Relaxed crystal structures

Tl2(IO3)3 (P-1), relaxed in r2SCAN+rVV10:
{"group": "P-1", "cell": {"a": 7.054, "b": 7.071, "c": 10.511, "alpha": 87.22, "beta": 72.6, "gamma": 71.62}, "sites": [["Tl", "1a", 0, 0, 0], ["Tl", "1e", 0.5, 0.5, 0], ["Tl", "2i", 0.1592, 0.0348, 0.5998], ["I", "2i", 0.0402, 0.5242, 0.8097], ["I", "2i", 0.4067, 0.4493, 0.3719], ["I", "2i", 0.4457, 0.9686, 0.1931], ["O", "2i", 0.0388, 0.5476, 0.3243], ["O", "2i", 0.0801, 0.2076, 0.1835], ["O", "2i", 0.1542, 0.5483, 0.0492], ["O", "2i", 0.2827, 0.1471, 0.8109], ["O", "2i", 0.322, 0.8359, 0.3266], ["O", "2i", 0.3388, 0.5607, 0.6081], ["O", "2i", 0.4124, 0.1967, 0.4154], ["O", "2i", 0.4337, 0.8302, 0.0519], ["O", "2i", 0.4657, 0.6227, 0.8085]]}

TlIO3 (R3m), relaxed in r2SCAN+rVV10:
{"group": "R3m", "cell": {"a": 6.259, "c": 7.861}, "sites": [["Tl", "3a", 0, 0, 0.51], ["I", "3a", 0, 0, 0.0132], ["O", "9b", 0.1482, -0.1482, 0.9038]]}

TlClO3 (R3m), no spin, relaxed in r2SCAN+rVV10:
{"group": "R3m", "cell": {"a": 6.001, "c": 7.85}, "sites": [["Tl", "3a", 0, 0, 0.51], ["Cl", "3a", 0, 0, -0.0176], ["O", "9b", 0.1332, -0.1332, 0.9091]]}

Tl2(IO3)I (C2/m), relaxed in r2SCAN+rVV10:
{"group": "C2/m", "cell": {"a": 6.541, "b": 6.473, "c": 15.684, "beta": 92.88}, "sites": [["Tl", "4i", 0.721, 0, 0.0771], ["Tl", "4i", 0.7305, 0, 0.3534], ["I", "4i", 0.2128, 0, 0.1979], ["I", "4i", 0.2396, 0, 0.4191], ["O", "4i", 0.1329, 0, 0.0845], ["O", "8j", 0.3907, 0.2161, 0.1984]]}

Tl2(IO3)I (P-1), no spin, relaxed in r2SCAN+rVV10:
{"group": "P-1", "cell": {"a": 4.615, "b": 4.611, "c": 15.502, "alpha": 89.43, "beta": 94.88, "gamma": 89.73}, "sites": [["Tl", "2i", 0.6794, 0.7548, 0.072], ["Tl", "2i", 0.7066, 0.7521, 0.3517], ["I", "2i", 0.1644, 0.2578, 0.1944], ["I", "2i", 0.226, 0.2521, 0.4181], ["O", "2i", 0.0569, 0.2057, 0.0793], ["O", "2i", 0.1218, 0.651, 0.1964], ["O", "2i", 0.5565, 0.2268, 0.194]]}

Tl2(IO3)I (P-1), relaxed in r2SCAN+rVV10:
{"group": "P-1", "cell": {"a": 4.615, "b": 4.611, "c": 15.502, "alpha": 89.43, "beta": 94.88, "gamma": 89.72}, "sites": [["Tl", "2i", 0.6794, 0.7549, 0.072], ["Tl", "2i", 0.7067, 0.7521, 0.3517], ["I", "2i", 0.1643, 0.2578, 0.1944], ["I", "2i", 0.226, 0.2521, 0.4181], ["O", "2i", 0.0568, 0.2057, 0.0793], ["O", "2i", 0.1216, 0.651, 0.1964], ["O", "2i", 0.5564, 0.2268, 0.194]]}

Tl4(I2)(IO3)2I2 (P-1), relaxed in r2SCAN+rVV10:
{"group": "P-1", "cell": {"a": 4.614, "b": 4.614, "c": 19.715, "alpha": 95.62, "beta": 86.6, "gamma": 91.07}, "sites": [["Tl", "2i", 0.6436, 0.7819, 0.0566], ["Tl", "2i", 0.5333, 0.8837, 0.2769], ["I", "2i", 0.069, 0.3354, 0.1529], ["I", "2i", 0.0165, 0.4039, 0.3298], ["I", "2i", 0.3588, 0.8265, 0.4511], ["O", "2i", 0.0168, 0.2417, 0.0621], ["O", "2i", 0.0295, 0.7285, 0.1546], ["O", "2i", 0.4609, 0.309, 0.1528]]}

AgIO4 (I41/a), relaxed in r2SCAN+rVV10:
{"group": "I4_1/a", "origin": 2, "cell": {"a": 5.318, "c": 11.723}, "sites": [["Ag", "4b", 0, 0.25, 0.625], ["I", "4a", 0, 0.25, 0.125], ["O", "16f", 0.1519, 0.0107, 0.2081]]}

Tl2I4O3 (Cm), no spin, relaxed in r2SCAN+rVV10:
{"group": "Cm", "cell": {"a": 6.412, "b": 6.312, "c": 13.026, "beta": 99.27}, "sites": [["Tl", "2a", 0, 0, 0], ["Tl", "2a", 0.1499, 0, 0.3489], ["I", "2a", 0.0582, 0, 0.6455], ["I", "2a", 0.3642, 0, 0.8216], ["I", "2a", 0.5866, 0, 0.1723], ["I", "2a", 0.6857, 0, 0.4526], ["O", "2a", 0.593, 0, 0.0337], ["O", "4b", 0.4068, 0.2208, 0.18]]}

Tl2I4O3 (Cm), relaxed in r2SCAN+rVV10:
{"group": "Cm", "cell": {"a": 6.413, "b": 6.313, "c": 13.028, "beta": 99.28}, "sites": [["Tl", "2a", 0, 0, 0], ["Tl", "2a", 0.1497, 0, 0.3488], ["I", "2a", 0.0579, 0, 0.6454], ["I", "2a", 0.3638, 0, 0.8216], ["I", "2a", 0.5865, 0, 0.1723], ["I", "2a", 0.6855, 0, 0.4526], ["O", "2a", 0.5929, 0, 0.0337], ["O", "4b", 0.4066, 0.2208, 0.18]]}

LiIO3 (P63), relaxed in r2SCAN+rVV10:
{"group": "P6_3", "cell": {"a": 5.436, "c": 5.049}, "sites": [["Li", "2a", 0, 0, 0.073], ["I", "2b", "1/3", "2/3", 0.0036], ["O", "6c", 0.2493, 0.3403, 0.8321]]}

Tl2I4O3 (P-1), relaxed in r2SCAN+rVV10:
{"group": "P-1", "cell": {"a": 4.608, "b": 4.612, "c": 24.104, "alpha": 87.2, "beta": 91.07, "gamma": 91.36}, "sites": [["Tl", "2i", 0.6612, 0.7471, 0.0461], ["Tl", "2i", 0.6205, 0.7127, 0.2258], ["I", "2i", 0.1177, 0.2422, 0.1245], ["I", "2i", 0.1211, 0.2005, 0.2686], ["I", "2i", 0.4915, 0.5374, 0.3669], ["I", "2i", 0.7747, 0.7918, 0.4527], ["O", "2i", 0.0366, 0.2046, 0.0506], ["O", "2i", 0.0797, 0.6344, 0.1258], ["O", "2i", 0.51, 0.2167, 0.1245]]}

Tl4(I2)(IO3)2I2 (Cm), relaxed in r2SCAN+rVV10:
{"group": "Cm", "cell": {"a": 6.339, "b": 6.215, "c": 21.741, "beta": 94.7}, "sites": [["Tl", "2a", 0, 0, 0], ["Tl", "2a", 0.1107, 0, 0.2124], ["Tl", "2a", 0.1925, 0, 0.4211], ["Tl", "2a", 0.2896, 0, 0.6047], ["I", "2a", 0.5768, 0, 0.112], ["I", "2a", 0.6494, 0, 0.3206], ["I", "2a", 0.7178, 0, 0.4925], ["I", "2a", 0.8203, 0, 0.6738], ["I", "2a", 0.1298, 0, 0.7907], ["I", "2a", 0.4049, 0, 0.8986], ["O", "2a", 0.5853, 0, 0.0289], ["O", "2a", 0.6632, 0, 0.2376], ["O", "4b", 0.3951, 0.2241, 0.1205], ["O", "4b", 0.4669, 0.2232, 0.3282]]}

Tl4(I2)(IO3)2I2 (C2/m), relaxed in r2SCAN+rVV10:
{"group": "C2/m", "cell": {"a": 6.573, "b": 6.418, "c": 20.463, "beta": 92.94}, "sites": [["Tl", "4i", 0.175, 0, 0.1717], ["Tl", "4i", 0.2332, 0, 0.3866], ["I", "4i", 0.2594, 0, 0.5623], ["I", "4i", 0.2868, 0, 0.7315], ["I", "4i", 0.4037, 0, 0.9391], ["O", "4i", 0.2296, 0, 0.818], ["O", "8j", 0.0358, 0.2828, 0.2683]]}
